Relaxed crystal structures

K2SrIn7 (Cmcm), relaxed in r2SCAN:
{"group": "Cmcm", "cell": {"a": 5.057, "b": 12.027, "c": 19.861}, "sites": [["K", "8f", 0, 0.1603, 0.0522], ["Sr", "4c", 0, 0.3413, 0.25], ["In", "4c", 0, 0.0436, 0.25], ["In", "8f", 0, 0.1224, 0.6298], ["In", "8f", 0, 0.3596, 0.6751], ["In", "8f", 0, 0.4585, 0.0721]]}

K3SrTlSn3 (Cc), relaxed in r2SCAN:
{"group": "Cc", "cell": {"a": 13.752, "b": 7.209, "c": 13.175, "beta": 112.76}, "sites": [["Sr", "4a", 0.345, 0.6497, 0.362], ["K", "4a", 0.6223, 0.6698, 0.1633], ["K", "4a", 0.6268, 0.9143, 0.4782], ["K", "4a", 0.3412, 0.92, 0.0582], ["Sn", "4a", 0.4038, 0.1507, 0.3206], ["Sn", "4a", 0.5668, 0.1595, 0.2177], ["Sn", "4a", 0.5731, 0.4339, 0.378], ["Tl", "4a", 0.3863, 0.4343, 0.143]]}

K3SrGaSn3 (Cc), relaxed in r2SCAN:
{"group": "Cc", "cell": {"a": 13.637, "b": 7.278, "c": 12.692, "beta": 114.28}, "sites": [["Sr", "4a", 0.345, 0.6586, 0.362], ["K", "4a", 0.6117, 0.6879, 0.1425], ["K", "4a", 0.6264, 0.9293, 0.4552], ["K", "4a", 0.3334, 0.9046, 0.052], ["Sn", "4a", 0.398, 0.1758, 0.3069], ["Sn", "4a", 0.5493, 0.1885, 0.1835], ["Sn", "4a", 0.5704, 0.4512, 0.3602], ["Ga", "4a", 0.384, 0.4439, 0.1417]]}

Cs3SrTlSn3 (Cc), relaxed in r2SCAN:
{"group": "Cc", "cell": {"a": 14.292, "b": 7.476, "c": 14.467, "beta": 110.38}, "sites": [["Sr", "4a", 0.35, 0.6476, 0.366], ["Cs", "4a", 0.6309, 0.6617, 0.1959], ["Cs", "4a", 0.6393, 0.9053, 0.5187], ["Cs", "4a", 0.3551, 0.9192, 0.0718], ["Sn", "4a", 0.4149, 0.1102, 0.3339], ["Sn", "4a", 0.5855, 0.157, 0.2635], ["Sn", "4a", 0.5613, 0.4069, 0.4052], ["Tl", "4a", 0.4029, 0.4033, 0.1823]]}

Cs3SrTlSn3 (P21/m), relaxed in r2SCAN:
{"group": "P2_1/m", "cell": {"a": 7.605, "b": 10.855, "c": 9.768, "beta": 111.88}, "sites": [["Cs", "2e", 0.2498, 0.25, 0.4875], ["Cs", "4f", 0.3885, 0.5573, 0.7708], ["Sr", "2a", 0, 0, 0], ["Tl", "2e", 0.1731, 0.25, 0.8901], ["Sn", "2e", 0.7125, 0.25, 0.8745], ["Sn", "4f", 0.1686, 0.617, 0.3452]]}

Cs3SrTlSn3 (Cmc21), relaxed in r2SCAN:
{"group": "Cmc2_1", "cell": {"a": 7.578, "b": 17.826, "c": 11.145}, "sites": [["Sr", "4a", 0, 0.0028, 0], ["Sn", "8b", 0.2076, 0.9454, 0.2474], ["Sn", "4a", 0, 0.8282, 0.1188], ["Tl", "4a", 0, 0.8196, 0.3871], ["Cs", "4a", 0, 0.245, 0.2506], ["Cs", "4a", 0, 0.3841, 0.5559], ["Cs", "4a", 0, 0.3921, 0.9467]]}

Cs3SrTlPb3 (Cmc21), relaxed in r2SCAN:
{"group": "Cmc2_1", "cell": {"a": 7.581, "b": 17.986, "c": 11.286}, "sites": [["Sr", "4a", 0, 0.0022, 0], ["Pb", "8b", 0.2207, 0.9486, 0.2475], ["Pb", "4a", 0, 0.8258, 0.1168], ["Tl", "4a", 0, 0.8226, 0.3865], ["Cs", "4a", 0, 0.2424, 0.2486], ["Cs", "4a", 0, 0.384, 0.5536], ["Cs", "4a", 0, 0.3889, 0.943]]}

Rb3SrTlSn3 (Cmc21), relaxed in r2SCAN:
{"group": "Cmc2_1", "cell": {"a": 7.344, "b": 17.514, "c": 10.859}, "sites": [["Sr", "4a", 0, 0.0025, 0], ["Sn", "8b", 0.218, 0.9406, 0.2476], ["Sn", "4a", 0, 0.8227, 0.1148], ["Tl", "4a", 0, 0.8141, 0.392], ["Rb", "4a", 0, 0.245, 0.2518], ["Rb", "4a", 0, 0.3853, 0.5538], ["Rb", "4a", 0, 0.3916, 0.9487]]}

Cs3SrTlSn3 (C2/m), relaxed in r2SCAN:
{"group": "C2/m", "cell": {"a": 17.806, "b": 7.581, "c": 11.16, "beta": 91.13}, "sites": [["Sr", "2a", 0, 0, 0], ["Sr", "2c", 0, 0, 0.5], ["Sn", "8j", 0.9458, 0.2074, 0.2487], ["Sn", "4i", 0.8264, 0, 0.1221], ["Tl", "4i", 0.8216, 0, 0.3898], ["Cs", "4i", 0.245, 0, 0.2501], ["Cs", "4i", 0.3903, 0, 0.5626], ["Cs", "4i", 0.3861, 0, 0.9525]]}

Cs3SrInPb3 (Cmc21), relaxed in r2SCAN:
{"group": "Cmc2_1", "cell": {"a": 7.549, "b": 18.064, "c": 11.288}, "sites": [["Sr", "4a", 0, 0.0033, 0], ["Pb", "8b", 0.2217, 0.9484, 0.2468], ["Pb", "4a", 0, 0.8269, 0.1135], ["In", "4a", 0, 0.8255, 0.3778], ["Cs", "4a", 0, 0.2421, 0.2463], ["Cs", "4a", 0, 0.3826, 0.5513], ["Cs", "4a", 0, 0.3882, 0.9419]]}

Cs3SrAlSn3 (Cmc21), relaxed in r2SCAN:
{"group": "Cmc2_1", "cell": {"a": 7.477, "b": 17.631, "c": 11.179}, "sites": [["Sr", "4a", 0, 0.0037, 0], ["Sn", "8b", 0.2098, 0.9459, 0.2473], ["Sn", "4a", 0, 0.8268, 0.1195], ["Al", "4a", 0, 0.8315, 0.3673], ["Cs", "4a", 0, 0.2424, 0.2486], ["Cs", "4a", 0, 0.3853, 0.548], ["Cs", "4a", 0, 0.3845, 0.9429]]}

K3SrTlSn3 (P-1), relaxed in r2SCAN:
{"group": "P-1", "cell": {"a": 7.68, "b": 8.003, "c": 13.148, "alpha": 112.31, "beta": 111.27, "gamma": 55.43}, "sites": [["Sr", "2i", 0.6896, 0.0258, 0.3515], ["K", "2i", 0.9765, 0.2857, 0.1457], ["K", "2i", 0.7406, 0.5464, 0.4495], ["K", "2i", 0.4287, 0.2798, 0.039], ["Tl", "2i", 0.2694, 0.5604, 0.3133], ["Sn", "2i", 0.4217, 0.742, 0.1997], ["Sn", "2i", 0.1735, 0.0146, 0.3757], ["Sn", "2i", 0.9745, 0.8432, 0.1518]]}

Cs3SrTlPb3 (C2/m), relaxed in r2SCAN:
{"group": "C2/m", "cell": {"a": 17.96, "b": 7.585, "c": 11.302, "beta": 90.71}, "sites": [["Sr", "2a", 0, 0, 0], ["Sr", "2c", 0, 0, 0.5], ["Pb", "8j", 0.9489, 0.2204, 0.2494], ["Pb", "4i", 0.8243, 0, 0.121], ["Tl", "4i", 0.8241, 0, 0.3901], ["Cs", "4i", 0.2425, 0, 0.2538], ["Cs", "4i", 0.3872, 0, 0.5621], ["Cs", "4i", 0.3858, 0, 0.9511]]}

Cs3SrTlPb3 (P21/m), relaxed in r2SCAN:
{"group": "P2_1/m", "cell": {"a": 7.655, "b": 10.936, "c": 9.87, "beta": 111.86}, "sites": [["Cs", "2e", 0.2509, 0.25, 0.487], ["Cs", "4f", 0.3889, 0.5594, 0.7735], ["Sr", "2a", 0, 0, 0], ["Tl", "2e", 0.1742, 0.25, 0.8903], ["Pb", "2e", 0.7043, 0.25, 0.8774], ["Pb", "4f", 0.1671, 0.612, 0.3498]]}
